Relaxed structures: I41md TaAs(001) on Fd-3m La2Sn2O7(100)

5 cells of TaAs(001) on 1 of La2Sn2O7(100), with [120] along [011]; the film is strained by −1.5% and −1.5% in the plane and +1.5% along its normal. The learned potential PET-MAD placed the film on the substrate, for up to three pairs of terminations. DFT then relaxed up to 6 Å on each side of the interface, with the rest of the substrate held and the rest of the film rigid, and the same atoms of each slab alone.

The interface (20 As, 14 La, 49 O, 14 Sn and 20 Ta atoms), relaxed in r2SCAN+rVV10:
117
Lattice="7.5693 0 0 0 7.5693 0 0 0 46.08" pbc="T T F"
O 2.371 5.312 7.001
La 0.355 5.143 8.216
Sn 3.703 5.51 8.385
O 5.357 4.564 8.968
O 4.165 7.289 9.072
O 0.045 7.038 9.245
O 2.5 2.347 9.581
O 2.227 5.332 9.708
O 0.009 3.722 10.074
La 2.046 0.318 10.374
La 5.886 7.566 10.704
Sn 1.935 3.702 10.911
Sn 5.741 3.844 10.882
O 3.889 3.81 11.704
O 3.84 0.027 11.993
O 6.057 2.164 11.962
O 6.036 5.465 12.007
O 1.599 2.163 12.194
O 1.573 5.165 12.276
O 0.005 0 12.607
La 3.775 1.84 13.443
La 3.709 5.725 13.392
Sn 0.015 1.865 13.462
Sn 0.011 5.699 13.457
O 0 3.785 14.297
O 1.554 1.554 14.775
O 6.015 1.554 14.775
O 3.785 3.785 14.775
O 1.554 6.015 14.775
O 6.015 6.015 14.775
O 3.785 0 15.253
Sn 1.892 0 16.113
Sn 5.677 0 16.113
La 1.892 3.785 16.113
La 5.677 3.785 16.113
O 0 0 16.973
O 2.23 1.554 17.451
O 5.339 1.554 17.451
O 0 3.785 17.451
O 2.23 6.015 17.451
O 5.339 6.015 17.451
O 3.785 3.785 17.929
La 0 1.892 18.789
Sn 3.785 1.892 18.789
La 0 5.677 18.789
Sn 3.785 5.677 18.789
O 3.785 0 19.649
O 0 0 20.127
O 2.23 2.23 20.127
O 5.339 2.23 20.127
O 2.23 5.339 20.127
O 5.339 5.339 20.127
O 0 3.785 20.605
Sn 1.899 3.768 21.432
Sn 5.665 3.765 21.416
La 1.96 0.089 21.513
La 5.617 0.105 21.522
O 3.78 3.86 22.189
O 6.085 2.259 22.746
O 5.922 5.333 22.747
O 1.619 2.241 22.808
O 1.63 5.392 22.81
O 7.562 0.002 23.066
O 3.794 7.549 23.122
Sn 7.521 5.698 23.865
Sn 0.04 1.894 24.047
La 3.79 5.339 23.992
O 0.19 3.866 24.726
La 3.661 1.534 25.031
O 1.243 0.93 25.448
O 6.407 6.236 25.431
O 4.139 3.706 25.495
O 6.2 1.567 25.556
La 6.216 4.01 26.5
Sn 7.261 0.192 26.754
O 3.986 0.53 27.174
O 7.27 2.652 28.026
Ta 4.336 0.389 28.964
Ta 1.064 2.012 29.307
Ta 7.375 6.554 29.288
Ta 5.868 3.402 29.514
Ta 2.836 4.996 29.451
As 3.506 2.634 30.098
As 5.113 5.754 30.195
As 2.083 7.314 30.158
As 0.558 4.317 30.289
As 6.508 1.091 30.362
Ta 0.556 0.427 32.22
Ta 5.051 1.962 32.233
Ta 2.071 3.452 32.19
Ta 6.583 4.987 32.23
Ta 3.55 6.497 32.187
As 2.807 1.19 33.216
As 7.349 2.707 33.215
As 4.307 4.232 33.211
As 1.308 5.729 33.216
As 5.822 7.249 33.221
Ta 6.591 1.193 35.177
Ta 3.563 2.707 35.177
Ta 0.535 4.22 35.177
Ta 5.077 5.734 35.177
Ta 2.049 7.248 35.177
As 4.321 0.436 36.184
As 1.293 1.95 36.184
As 5.835 3.464 36.184
As 2.807 4.977 36.184
As 7.348 6.491 36.184
Ta 2.81 1.194 38.199
Ta 7.352 2.708 38.199
Ta 4.324 4.222 38.199
Ta 1.296 5.736 38.199
Ta 5.838 7.249 38.199
As 0.535 0.439 39.173
As 5.077 1.952 39.173
As 2.049 3.466 39.173
As 6.59 4.98 39.173
As 3.563 6.494 39.173

The strained slab of I41md TaAs(001) alone (20 As and 20 Ta atoms), relaxed in r2SCAN+rVV10:
40
Lattice="7.5693 0 0 0 7.5693 0 0 0 23.04" pbc="T T F"
Ta 4.34 0.453 6.545
Ta 1.312 1.967 6.545
Ta 5.854 3.481 6.545
Ta 2.826 4.995 6.545
Ta 7.368 6.508 6.545
As 6.611 1.21 7.38
As 3.583 2.724 7.38
As 0.555 4.237 7.38
As 5.097 5.751 7.38
As 2.069 7.265 7.38
Ta 0.555 0.453 9.368
Ta 5.097 1.967 9.368
Ta 2.069 3.481 9.368
Ta 6.611 4.994 9.368
Ta 3.583 6.508 9.368
As 2.826 1.21 10.371
As 7.368 2.724 10.371
As 4.34 4.237 10.371
As 1.312 5.751 10.371
As 5.854 7.265 10.371
Ta 6.611 1.209 12.328
Ta 3.583 2.723 12.328
Ta 0.556 4.237 12.328
Ta 5.097 5.751 12.328
Ta 2.07 7.265 12.328
As 4.341 0.452 13.335
As 1.313 1.966 13.335
As 5.855 3.48 13.335
As 2.827 4.994 13.335
As 7.369 6.508 13.335
Ta 2.831 1.211 15.35
Ta 7.372 2.724 15.35
Ta 4.344 4.238 15.35
Ta 1.317 5.752 15.35
Ta 5.858 7.266 15.35
As 0.555 0.455 16.324
As 5.097 1.969 16.324
As 2.069 3.483 16.324
As 6.611 4.997 16.324
As 3.583 6.511 16.324

The interface (20 As, 14 La, 49 O, 14 Sn and 20 Ta atoms), relaxed in r2SCAN+rVV10:
117
Lattice="7.5693 0 0 0 7.5693 0 0 0 46.08" pbc="T T F"
O 2.099 5.888 6.908
O 5.457 5.877 6.899
La 7.564 5.438 7.746
Sn 3.781 5.92 7.917
O 3.782 0.034 9.099
O 7.566 7.157 9.252
O 2.341 5.162 9.388
O 5.231 5.166 9.387
O 0 3.719 9.84
La 1.871 7.433 10.472
La 5.694 7.432 10.473
Sn 1.823 3.87 10.779
Sn 5.745 3.87 10.777
O 3.784 3.662 11.507
O 1.549 2.185 11.868
O 6.021 2.187 11.868
O 3.783 7.54 11.978
O 1.559 5.381 12.063
O 6.011 5.38 12.061
O 7.566 0.009 12.494
Sn 0 1.873 13.301
La 3.784 1.853 13.275
La 3.785 5.713 13.335
Sn 0 5.726 13.367
O 0 3.785 14.177
O 1.554 1.554 14.655
O 6.015 1.554 14.655
O 3.785 3.785 14.655
O 1.554 6.015 14.655
O 6.015 6.015 14.655
O 3.785 0 15.133
Sn 1.892 0 15.993
Sn 5.677 0 15.993
La 1.892 3.785 15.993
La 5.677 3.785 15.993
O 0 0 16.853
O 2.23 1.554 17.331
O 5.339 1.554 17.331
O 0 3.785 17.331
O 2.23 6.015 17.331
O 5.339 6.015 17.331
O 3.785 3.785 17.809
La 0 1.892 18.669
Sn 3.785 1.892 18.669
La 0 5.677 18.669
Sn 3.785 5.677 18.669
O 3.785 0 19.529
O 0 0 20.007
O 2.23 2.23 20.007
O 5.339 2.23 20.007
O 2.23 5.339 20.007
O 5.339 5.339 20.007
O 0 3.785 20.485
La 5.632 0.013 21.314
Sn 1.919 3.785 21.348
Sn 5.638 3.783 21.313
La 1.931 0.012 21.356
O 3.782 3.787 22.159
O 5.979 5.355 22.621
O 3.803 0.039 22.666
O 5.976 2.232 22.665
O 1.604 5.366 22.736
O 1.61 2.216 22.75
O 0.065 0.003 23.175
Sn 7.523 1.939 23.908
Sn 7.509 5.63 23.882
La 3.848 5.683 24.112
La 3.835 1.898 24.205
O 0.146 3.793 24.742
O 4.196 3.825 25.246
O 6.204 6 25.37
O 6.269 1.564 25.453
O 3.922 7.543 25.54
La 6.008 3.829 26.602
Sn 5.61 0.01 26.688
O 4.477 2.083 27.459
O 4.462 5.431 27.92
Ta 4.604 1.872 29.269
Ta 3.137 5.066 29.289
Ta 5.964 6.306 29.273
Ta 1.563 0.377 29.534
Ta 7.552 3.397 29.569
As 2.347 2.713 30.223
As 6.813 1.049 30.264
As 0.751 5.689 30.251
As 5.278 4.092 30.414
As 3.823 7.234 30.398
Ta 0.795 1.855 32.229
Ta 5.349 0.324 32.327
Ta 3.783 3.38 32.339
Ta 6.855 4.884 32.304
Ta 2.278 6.403 32.287
As 3.054 1.1 33.302
As 6.088 2.606 33.3
As 1.522 4.125 33.303
As 4.563 5.639 33.316
As 0.043 7.164 33.306
Ta 6.84 1.1 35.267
Ta 2.298 2.614 35.267
Ta 5.326 4.128 35.267
Ta 0.784 5.642 35.267
Ta 3.812 7.155 35.267
As 1.542 0.343 36.274
As 4.57 1.857 36.274
As 0.028 3.371 36.274
As 3.056 4.885 36.274
As 6.084 6.399 36.274
Ta 3.059 1.099 38.289
Ta 6.087 2.612 38.289
Ta 1.545 4.126 38.289
Ta 4.573 5.64 38.289
Ta 0.031 7.154 38.289
As 5.325 0.34 39.263
As 0.784 1.854 39.263
As 3.812 3.368 39.263
As 6.839 4.882 39.263
As 2.298 6.396 39.263

The interface (20 As, 14 La, 49 O, 14 Sn and 20 Ta atoms), relaxed in r2SCAN+rVV10:
117
Lattice="7.5693 0 0 0 7.5693 0 0 0 43.2" pbc="T T F"
Sn 3.788 1.858 6.5
La 7.564 5.153 6.529
O 3.788 7.557 7.061
O 7.568 7.235 7.291
O 2.194 2.33 7.539
O 5.38 2.328 7.543
O 1.998 5.298 7.584
O 5.567 5.295 7.584
O 0 3.703 8.329
La 1.86 7.494 8.626
La 5.706 7.495 8.632
Sn 1.9 3.805 8.97
Sn 5.671 3.805 8.973
O 3.785 3.799 9.775
O 3.782 7.556 10.095
O 1.6 2.229 10.264
O 5.968 2.231 10.265
O 1.589 5.351 10.295
O 5.979 5.352 10.292
O 7.565 0.002 10.653
Sn -0.001 1.875 11.526
La 3.782 1.855 11.49
Sn 0 5.702 11.548
La 3.783 5.716 11.514
O 0 3.785 12.411
O 1.554 1.554 12.889
O 6.015 1.554 12.889
O 3.785 3.785 12.889
O 1.554 6.015 12.889
O 6.015 6.015 12.889
O 3.785 0 13.367
Sn 1.892 0 14.227
Sn 5.677 0 14.227
La 1.892 3.785 14.227
La 5.677 3.785 14.227
O 0 0 15.087
O 2.23 1.554 15.565
O 5.339 1.554 15.565
O 0 3.785 15.565
O 2.23 6.015 15.565
O 5.339 6.015 15.565
O 3.785 3.785 16.043
La 0 1.892 16.903
Sn 3.785 1.892 16.903
La 0 5.677 16.903
Sn 3.785 5.677 16.903
O 3.785 0 17.763
O 0 0 18.241
O 2.23 2.23 18.241
O 5.339 2.23 18.241
O 2.23 5.339 18.241
O 5.339 5.339 18.241
O 0 3.785 18.719
Sn 5.669 3.785 19.542
La 5.64 7.562 19.544
Sn 1.897 3.787 19.554
La 1.929 7.564 19.554
O 3.784 3.788 20.582
O 1.604 2.177 20.825
O 5.985 2.21 20.839
O 5.988 5.363 20.828
O 1.589 5.381 20.852
O 3.808 7.562 21.213
O 7.511 7.557 21.314
Sn 0.016 1.872 22.082
Sn 7.553 5.678 22.119
La 3.821 1.972 22.356
La 3.781 5.614 22.359
O 0.209 3.77 22.771
O 1.635 1.44 23.355
O 1.573 6.122 23.431
O 6.034 1.799 23.484
O 5.931 5.659 23.479
La 6.407 3.716 24.589
Sn 1.537 0.051 24.735
O 3.77 3.377 24.785
O 3.723 7.509 24.931
Ta 3.243 3.18 26.545
Ta 4.56 7.502 26.614
Ta 0.198 1.502 27.045
Ta 1.501 6.149 27.218
Ta 6.224 4.568 27.342
As 5.366 2.196 27.75
As 1.001 3.759 27.835
As 2.517 0.879 27.87
As 3.84 5.35 27.858
As 6.814 6.927 27.905
Ta 0.898 0.04 29.84
Ta 6.931 3.053 29.812
Ta 3.942 1.541 29.879
Ta 2.401 4.591 29.893
Ta 5.417 6.068 29.884
As 6.201 0.79 30.865
As 1.651 2.306 30.861
As 4.672 3.803 30.869
As 0.128 5.327 30.867
As 3.153 6.855 30.877
Ta 2.404 0.788 32.831
Ta 5.432 2.302 32.831
Ta 0.89 3.816 32.831
Ta 3.918 5.33 32.831
Ta 6.946 6.843 32.831
As 4.676 0.031 33.838
As 0.134 1.545 33.838
As 3.162 3.059 33.838
As 6.19 4.573 33.838
As 1.648 6.086 33.838
Ta 6.193 0.787 35.852
Ta 1.651 2.301 35.852
Ta 4.679 3.814 35.852
Ta 0.138 5.328 35.852
Ta 3.165 6.842 35.852
As 0.89 0.028 36.826
As 3.918 1.542 36.826
As 6.945 3.056 36.826
As 2.404 4.57 36.826
As 5.432 6.084 36.826

The slab of Fd-3m La2Sn2O7(100) alone (14 La, 49 O and 14 Sn atoms), relaxed in r2SCAN+rVV10:
77
Lattice="7.5693 0 0 0 7.5693 0 0 0 32" pbc="T T F"
Sn 3.788 1.858 6.957
La 7.564 5.153 6.986
O 3.788 7.557 7.518
O 7.568 7.235 7.748
O 2.194 2.33 7.996
O 5.38 2.328 8.001
O 1.998 5.298 8.041
O 5.567 5.295 8.041
O 0 3.703 8.786
La 1.86 7.494 9.083
La 5.706 7.495 9.089
Sn 1.9 3.805 9.427
Sn 5.671 3.805 9.43
O 3.785 3.799 10.232
O 3.782 7.556 10.552
O 1.6 2.229 10.721
O 5.968 2.231 10.722
O 5.979 5.352 10.749
O 1.589 5.351 10.752
O 7.565 0.002 11.111
La 3.782 1.855 11.947
Sn -0.001 1.875 11.983
Sn 0 5.702 12.005
La 3.783 5.716 11.972
O 0 3.785 12.868
O 1.554 1.554 13.346
O 6.015 1.554 13.346
O 3.785 3.785 13.346
O 1.554 6.015 13.346
O 6.015 6.015 13.346
O 3.785 0 13.824
Sn 1.892 0 14.684
Sn 5.677 0 14.684
La 1.892 3.785 14.684
La 5.677 3.785 14.684
O 0 0 15.544
O 2.23 1.554 16.022
O 5.339 1.554 16.022
O 0 3.785 16.022
O 2.23 6.015 16.022
O 5.339 6.015 16.022
O 3.785 3.785 16.5
La 0 1.892 17.36
Sn 3.785 1.892 17.36
La 0 5.677 17.36
Sn 3.785 5.677 17.36
O 3.785 0 18.22
O 0 0 18.698
O 2.23 2.23 18.698
O 5.339 2.23 18.698
O 2.23 5.339 18.698
O 5.339 5.339 18.698
O 0 3.785 19.177
La 5.554 0 19.917
Sn 5.682 3.784 20.015
La 1.932 0.001 20.081
Sn 1.911 3.785 20.058
O 3.824 3.784 20.914
O 6.061 2.099 21.241
O 6.061 5.47 21.24
O 3.807 0 21.386
O 1.551 2.209 21.388
O 1.551 5.361 21.388
O 0.568 0 22.484
Sn 7.513 1.941 22.653
Sn 7.511 5.63 22.652
La 3.895 1.935 22.872
La 3.893 5.632 22.868
O 7.487 3.786 23.222
O 5.966 1.748 23.972
O 5.963 5.823 23.968
O 4.118 3.785 24.246
O 3.401 7.567 24.213
Sn 1.493 0 24.493
O 1.124 1.873 24.496
O 1.114 5.698 24.502
La 6.151 3.787 25.076
